Relaxed surfaces of KTa2W4N8 (Pmm2)

Miller indices refer to the conventional cell with roughly a = 5.8 Å, b = 12.5 Å, c = 5.0 Å. A slab's termination, or an adsorbate's site, needn't be the most stable one. Unless it was free, the lattice is the bulk crystal's, which may come from another functional.

A (010) slab (4 K, 32 N, 8 Ta and 16 W atoms), relaxed in RPBE:
60
Lattice="5.0769 0 0 0 11.7314 0 0 0 28.3603" pbc="T T F"
K 3.422 3.107 8.097
K 0.883 10.196 8.097
N 0.032 0.05 10.093
N 2.57 1.522 10.093
N 0.033 2.988 10.1
N 2.563 4.456 10.108
N 0.02 5.915 10.107
N 2.559 7.388 10.107
N 0.025 8.848 10.109
N 2.572 10.315 10.1
W 1.714 5.919 11.237
W 4.253 7.384 11.237
W 1.725 0.058 11.272
W 4.263 1.514 11.271
W 1.719 2.98 11.275
W 4.261 4.451 11.273
W 1.723 8.852 11.273
W 4.257 10.323 11.275
N 0.031 0.054 12.73
N 2.57 1.518 12.73
N 0.029 2.982 12.731
N 2.566 4.451 12.731
N 0.028 5.919 12.732
N 2.566 7.385 12.732
N 0.027 8.853 12.731
N 2.567 10.321 12.731
Ta 1.721 0.053 14.185
Ta 4.26 1.519 14.185
Ta 1.721 2.985 14.181
Ta 4.26 4.452 14.18
Ta 1.721 5.919 14.175
Ta 4.26 7.384 14.175
Ta 1.721 8.851 14.18
Ta 4.26 10.318 14.181
N 0.028 0.053 15.629
N 2.566 1.519 15.629
N 0.027 2.987 15.63
N 2.567 4.456 15.63
N 0.031 5.919 15.631
N 2.57 7.384 15.631
N 0.029 8.847 15.63
N 2.566 10.316 15.63
W 1.714 0.053 17.124
W 4.253 1.519 17.123
W 1.723 2.987 17.087
W 4.257 4.457 17.085
W 1.725 5.923 17.089
W 4.263 7.38 17.089
W 1.719 8.846 17.085
W 4.261 10.316 17.087
N 0.02 0.049 18.253
N 2.559 1.522 18.253
N 0.025 2.982 18.252
N 2.572 4.45 18.261
N 0.032 5.916 18.267
N 2.57 7.387 18.267
N 0.033 8.854 18.261
N 2.563 10.321 18.252
K 0.883 4.33 20.263
K 3.422 8.973 20.263

A (010) slab with O added as an adsorbate (8 K, 64 N, 1 O, 16 Ta and 32 W atoms), relaxed in RPBE with the first 68 atoms held:
121
Lattice="10.1539 0 0 0 11.7314 0 0 0 28.3603" pbc="T T F"
K 3.422 3.107 6.847
K 8.499 3.107 6.847
K 0.883 10.196 6.847
K 5.96 10.196 6.847
N 0.032 0.05 8.843
N 5.109 0.05 8.843
N 2.57 1.522 8.843
N 7.647 1.522 8.843
N 0.033 2.988 8.85
N 5.11 2.988 8.85
N 2.572 10.315 8.85
N 7.649 10.315 8.85
N 2.563 4.456 8.858
N 7.64 4.456 8.858
N 0.02 5.915 8.857
N 5.097 5.915 8.857
N 2.559 7.388 8.857
N 7.636 7.388 8.857
N 0.025 8.848 8.859
N 5.102 8.848 8.859
W 1.725 0.058 10.022
W 6.801 0.058 10.022
W 4.263 1.514 10.021
W 9.34 1.514 10.021
W 1.719 2.98 10.025
W 6.796 2.98 10.025
W 4.261 4.451 10.023
W 9.338 4.451 10.023
W 1.714 5.919 9.987
W 6.791 5.919 9.987
W 4.253 7.384 9.987
W 9.33 7.384 9.987
W 1.723 8.852 10.023
W 6.8 8.852 10.023
W 4.257 10.323 10.025
W 9.334 10.323 10.025
N 0.031 0.054 11.48
N 5.108 0.054 11.48
N 2.57 1.518 11.48
N 7.647 1.518 11.48
N 0.029 2.982 11.481
N 5.105 2.982 11.481
N 2.566 4.451 11.481
N 7.643 4.451 11.481
N 0.028 5.919 11.482
N 5.105 5.919 11.482
N 2.566 7.385 11.482
N 7.643 7.385 11.482
N 0.027 8.853 11.481
N 5.104 8.853 11.481
N 2.567 10.321 11.481
N 7.644 10.321 11.481
Ta 1.721 0.053 12.935
Ta 6.798 0.053 12.935
Ta 4.26 1.519 12.935
Ta 9.336 1.519 12.935
Ta 1.721 2.985 12.931
Ta 6.798 2.985 12.931
Ta 4.26 4.452 12.93
Ta 9.337 4.452 12.93
Ta 1.721 5.919 12.925
Ta 6.798 5.919 12.925
Ta 4.26 7.384 12.925
Ta 9.336 7.384 12.925
Ta 1.721 8.851 12.93
Ta 6.798 8.851 12.93
Ta 4.26 10.318 12.931
Ta 9.337 10.318 12.931
N 10.072 0.054 14.334
N 2.622 1.612 14.337
N 2.622 10.225 14.324
N 5.103 0.05 14.385
N 7.623 1.527 14.374
N 0.025 2.992 14.393
N 5.117 3.003 14.374
N 2.566 4.472 14.372
N 7.649 4.459 14.386
N 0.026 5.919 14.388
N 5.119 5.92 14.381
N 2.567 7.368 14.373
N 7.651 7.381 14.389
N 0.025 8.846 14.396
N 5.12 8.833 14.371
N 7.624 10.309 14.375
W 6.76 0.053 15.795
W 6.807 2.999 15.8
W 9.336 4.449 15.828
W 4.264 4.476 15.793
W 1.702 5.923 15.809
W 6.808 5.925 15.845
W 4.269 7.366 15.796
W 9.342 7.387 15.835
W 1.75 8.816 15.847
W 6.804 8.838 15.808
W 4.271 10.271 15.845
W 9.263 1.502 15.892
W 4.264 1.572 15.888
W 1.759 3.018 15.854
W 9.279 10.343 15.851
N 4.996 0.046 16.987
N 7.633 1.523 16.974
N 0.074 2.908 16.999
N 5.099 2.979 16.972
N 7.661 4.445 17.02
N 2.558 4.45 16.979
N 0.029 5.92 17.028
N 5.103 5.921 17.021
N 2.555 7.395 16.984
N 7.654 7.395 17.03
N 0.068 8.927 17.002
N 5.102 8.861 16.975
N 7.634 10.321 16.974
N 10.094 0.051 17.104
N 2.588 1.6 17.113
N 2.593 10.271 17.051
W 1.708 0.053 17.726
K 0.83 4.342 19.025
K 5.971 4.326 19.005
K 8.539 8.988 19.031
K 3.486 8.902 19.112
O 1.753 11.627 19.507

A (010) slab (8 K, 64 N, 16 Ta and 32 W atoms), relaxed in RPBE with the first 68 atoms held:
120
Lattice="10.1539 0 0 0 11.7314 0 0 0 28.3603" pbc="T T F"
K 3.422 3.107 6.847
K 8.499 3.107 6.847
K 0.883 10.196 6.847
K 5.96 10.196 6.847
N 0.032 0.05 8.843
N 5.109 0.05 8.843
N 2.57 1.522 8.843
N 7.647 1.522 8.843
N 0.033 2.988 8.85
N 5.11 2.988 8.85
N 2.572 10.315 8.85
N 7.649 10.315 8.85
N 2.563 4.456 8.858
N 7.64 4.456 8.858
N 0.02 5.915 8.857
N 5.097 5.915 8.857
N 2.559 7.388 8.857
N 7.636 7.388 8.857
N 0.025 8.848 8.859
N 5.102 8.848 8.859
W 1.725 0.058 10.022
W 6.801 0.058 10.022
W 4.263 1.514 10.021
W 9.34 1.514 10.021
W 1.719 2.98 10.025
W 6.796 2.98 10.025
W 4.261 4.451 10.023
W 9.338 4.451 10.023
W 1.714 5.919 9.987
W 6.791 5.919 9.987
W 4.253 7.384 9.987
W 9.33 7.384 9.987
W 1.723 8.852 10.023
W 6.8 8.852 10.023
W 4.257 10.323 10.025
W 9.334 10.323 10.025
N 0.031 0.054 11.48
N 5.108 0.054 11.48
N 2.57 1.518 11.48
N 7.647 1.518 11.48
N 0.029 2.982 11.481
N 5.105 2.982 11.481
N 2.566 4.451 11.481
N 7.643 4.451 11.481
N 0.028 5.919 11.482
N 5.105 5.919 11.482
N 2.566 7.385 11.482
N 7.643 7.385 11.482
N 0.027 8.853 11.481
N 5.104 8.853 11.481
N 2.567 10.321 11.481
N 7.644 10.321 11.481
Ta 1.721 0.053 12.935
Ta 6.798 0.053 12.935
Ta 4.26 1.519 12.935
Ta 9.336 1.519 12.935
Ta 1.721 2.985 12.931
Ta 6.798 2.985 12.931
Ta 4.26 4.452 12.93
Ta 9.337 4.452 12.93
Ta 1.721 5.919 12.925
Ta 6.798 5.919 12.925
Ta 4.26 7.384 12.925
Ta 9.336 7.384 12.925
Ta 1.721 8.851 12.93
Ta 6.798 8.851 12.93
Ta 4.26 10.318 12.931
Ta 9.337 10.318 12.931
N 10.099 0.055 14.301
N 2.61 1.59 14.302
N 2.61 10.247 14.301
N 5.093 0.052 14.389
N 7.631 1.523 14.375
N 0.031 2.981 14.388
N 5.112 2.991 14.378
N 2.566 4.464 14.376
N 7.643 4.453 14.382
N 0.034 5.918 14.38
N 5.113 5.917 14.382
N 2.568 7.375 14.377
N 7.647 7.385 14.383
N 5.113 8.844 14.378
N 0.034 8.855 14.389
N 7.633 10.311 14.376
W 6.777 0.052 15.838
W 1.737 2.984 15.831
W 6.803 2.985 15.828
W 9.339 4.446 15.834
W 4.259 4.458 15.816
W 1.717 5.921 15.828
W 6.804 5.922 15.845
W 4.266 7.374 15.813
W 9.346 7.389 15.84
W 1.733 8.85 15.833
W 6.801 8.847 15.829
W 4.254 10.31 15.835
W 9.337 10.332 15.83
W 4.25 1.525 15.853
W 9.322 1.506 15.861
N 5.12 0.049 17
N 7.654 1.53 16.98
N 0.03 2.985 17
N 5.11 2.977 16.979
N 2.557 4.456 16.987
N 7.653 4.451 17.013
N 0.026 5.917 17.02
N 5.102 5.916 17.019
N 2.558 7.374 16.992
N 7.65 7.385 17.02
N 0.034 8.846 17.009
N 5.125 8.849 16.986
N 7.654 10.31 16.98
N 10.014 0.046 17.149
W 1.721 0.057 17.131
N 2.653 10.17 17.147
N 2.641 1.676 17.153
K 5.977 4.29 19.007
K 0.864 4.351 19.015
K 8.517 8.978 19.019
K 3.592 8.632 19.071
